Relaxed structures: Fm-3m LaTe(100) on P63/mmc Zr(0001)

7 cells of LaTe(100) on 16 of Zr(0001), with [001] along [11-20]; the film is strained by +0.1% and −0.9% in the plane and +0.4% along its normal. The learned potential PET-MAD placed the film on the substrate, for up to three pairs of terminations. DFT then relaxed up to 6 Å on each side of the interface, with the rest of the substrate held and the rest of the film rigid, and the same atoms of each slab alone.

The interface (28 La, 28 Te and 80 Zr atoms), relaxed in r2SCAN+rVV10:
136
Lattice="-6.4726 0 0 -3.2363 -22.4219 0 0 0 36" pbc="T T F"
Zr -8.102 -21.488 6.552
Zr -4.866 -21.488 6.552
Zr -6.484 -18.685 6.552
Zr -3.248 -18.685 6.552
Zr -8.102 -15.883 6.552
Zr -4.866 -15.883 6.552
Zr -6.484 -13.08 6.552
Zr -3.248 -13.08 6.552
Zr -4.866 -10.277 6.552
Zr -1.63 -10.277 6.552
Zr -6.484 -7.474 6.552
Zr -3.248 -7.474 6.552
Zr -4.866 -4.672 6.552
Zr -1.63 -4.672 6.552
Zr -6.484 -1.869 6.552
Zr -3.248 -1.869 6.552
Zr -6.472 -20.555 8.979
Zr -3.236 -20.555 8.979
Zr -8.09 -17.753 8.979
Zr -4.854 -17.753 8.979
Zr -6.472 -14.95 8.979
Zr -3.236 -14.95 8.979
Zr -8.09 -12.147 8.979
Zr -4.854 -12.147 8.979
Zr -6.472 -9.345 8.979
Zr -3.236 -9.345 8.979
Zr -4.854 -6.542 8.979
Zr -1.617 -6.542 8.979
Zr -6.472 -3.739 8.979
Zr -3.236 -3.739 8.979
Zr -4.854 -0.936 8.979
Zr -1.617 -0.936 8.979
Zr -8.091 -21.488 11.587
Zr -4.854 -21.488 11.587
Zr -6.473 -18.685 11.587
Zr -3.236 -18.685 11.587
Zr -8.091 -15.882 11.587
Zr -4.854 -15.882 11.587
Zr -6.473 -13.079 11.587
Zr -3.236 -13.079 11.587
Zr -4.854 -10.277 11.587
Zr -1.618 -10.277 11.587
Zr -6.473 -7.474 11.587
Zr -3.236 -7.474 11.587
Zr -4.854 -4.671 11.587
Zr -1.618 -4.671 11.587
Zr -6.473 -1.869 11.587
Zr -3.236 -1.869 11.587
Zr -8.006 -17.719 14.146
Zr -4.937 -17.721 14.146
Zr -6.472 -14.898 14.121
Zr -6.473 -3.86 14.09
Zr -3.236 -20.699 14.168
Zr -6.473 -20.487 14.204
Zr -3.236 -14.999 14.227
Zr -8.062 -12.112 14.195
Zr -4.88 -12.113 14.196
Zr -4.831 -6.557 14.153
Zr -1.639 -6.557 14.154
Zr -3.236 -3.683 14.186
Zr -4.76 -0.906 14.167
Zr -1.712 -0.907 14.167
Zr -6.472 -9.361 14.256
Zr -3.235 -9.395 14.276
Zr -3.234 -18.654 16.318
Zr -6.471 -1.897 16.304
Zr -3.233 -13.057 16.581
Zr -6.469 -7.37 16.621
Zr -4.84 -4.617 16.634
Zr -1.631 -4.617 16.634
Zr -8.047 -21.466 16.723
Zr -4.896 -21.467 16.722
Zr -8.035 -15.893 16.681
Zr -4.908 -15.893 16.679
Zr -6.471 -13.126 16.675
Zr -3.234 -7.436 16.667
Zr -6.472 -18.649 16.944
Zr -4.875 -10.288 16.867
Zr -1.592 -10.288 16.868
Zr -3.236 -1.861 16.921
Te -6.473 -5.402 19.189
Te -3.234 -15.211 19.274
Te -6.468 -11.708 19.319
Te -3.231 -8.871 19.338
La -6.471 -2.209 19.338
Te -3.236 -21.495 19.436
La -3.235 -18.372 19.361
La -6.472 -21.491 19.735
La -6.47 -15.037 19.661
La -3.232 -12.058 19.692
La -6.466 -8.541 19.736
La -3.238 -5.564 19.683
Te -6.471 -18.283 19.799
Te -3.235 -2.304 19.779
La -3.235 -15.05 22.642
La -3.232 -21.507 22.746
La -6.47 -11.909 22.682
La -3.234 -8.667 22.665
La -6.47 -5.544 22.655
Te -6.462 -2.313 22.742
Te -3.229 -18.28 22.753
Te -6.468 -21.506 22.931
La -6.463 -18.296 22.869
Te -6.471 -15.101 22.904
Te -3.234 -11.858 22.891
Te -6.471 -8.726 22.917
Te -3.233 -5.479 22.907
La -3.223 -2.291 22.861
Te -3.237 -21.5 25.98
Te -6.474 -18.296 25.98
Te -3.237 -15.093 25.98
Te -6.474 -11.89 25.98
Te -3.237 -8.687 25.98
Te -6.474 -5.484 25.98
Te -3.237 -2.281 25.98
La -6.474 -21.499 26.14
La -3.238 -18.296 26.14
La -6.474 -15.093 26.14
La -3.238 -11.89 26.14
La -6.474 -8.687 26.14
La -3.238 -5.484 26.14
La -6.474 -2.28 26.14
La -3.239 -21.493 29.059
La -6.475 -18.289 29.059
La -3.239 -15.086 29.059
La -6.475 -11.883 29.059
La -3.239 -8.68 29.059
La -6.475 -5.477 29.059
La -3.239 -2.274 29.059
Te -6.473 -21.493 29.482
Te -3.237 -18.29 29.482
Te -6.473 -15.087 29.482
Te -3.237 -11.884 29.482
Te -6.473 -8.681 29.482
Te -3.237 -5.478 29.482
Te -6.473 -2.275 29.482

The strained slab of Fm-3m LaTe(100) alone (28 La and 28 Te atoms), relaxed in r2SCAN+rVV10:
56
Lattice="-6.4726 0 0 -3.2363 -22.4219 0 0 0 24" pbc="T T F"
Te -3.237 -21.497 6.955
Te -6.474 -18.294 6.955
Te -3.237 -15.091 6.955
Te -6.474 -11.888 6.955
Te -3.237 -8.685 6.955
Te -6.474 -5.482 6.955
Te -3.237 -2.279 6.955
La -6.475 -21.497 7.407
La -3.239 -18.294 7.407
La -6.475 -15.091 7.407
La -3.239 -11.887 7.407
La -6.475 -8.684 7.407
La -3.239 -5.481 7.407
La -6.475 -2.278 7.407
La -3.236 -21.502 10.273
La -6.472 -18.299 10.273
La -3.236 -15.096 10.273
La -6.472 -11.893 10.273
La -3.236 -8.689 10.273
La -6.472 -5.486 10.273
La -3.236 -2.283 10.273
Te -6.471 -21.502 10.513
Te -3.235 -18.298 10.513
Te -6.471 -15.095 10.513
Te -3.235 -11.892 10.513
Te -6.471 -8.689 10.513
Te -3.235 -5.486 10.513
Te -6.471 -2.283 10.513
Te -3.238 -21.495 13.543
Te -6.475 -18.291 13.543
Te -3.238 -15.088 13.543
Te -6.475 -11.885 13.543
Te -3.239 -8.682 13.543
Te -6.475 -5.479 13.543
Te -3.238 -2.276 13.543
La -6.475 -21.494 13.703
La -3.239 -18.291 13.703
La -6.475 -15.088 13.703
La -3.239 -11.885 13.703
La -6.475 -8.682 13.703
La -3.239 -5.479 13.703
La -6.475 -2.276 13.703
La -3.24 -21.488 16.622
La -6.476 -18.284 16.622
La -3.24 -15.081 16.622
La -6.476 -11.878 16.622
La -3.24 -8.675 16.622
La -6.476 -5.472 16.622
La -3.24 -2.269 16.622
Te -6.475 -21.488 17.045
Te -3.238 -18.285 17.045
Te -6.475 -15.082 17.045
Te -3.238 -11.879 17.045
Te -6.475 -8.676 17.045
Te -3.238 -5.473 17.045
Te -6.475 -2.27 17.045
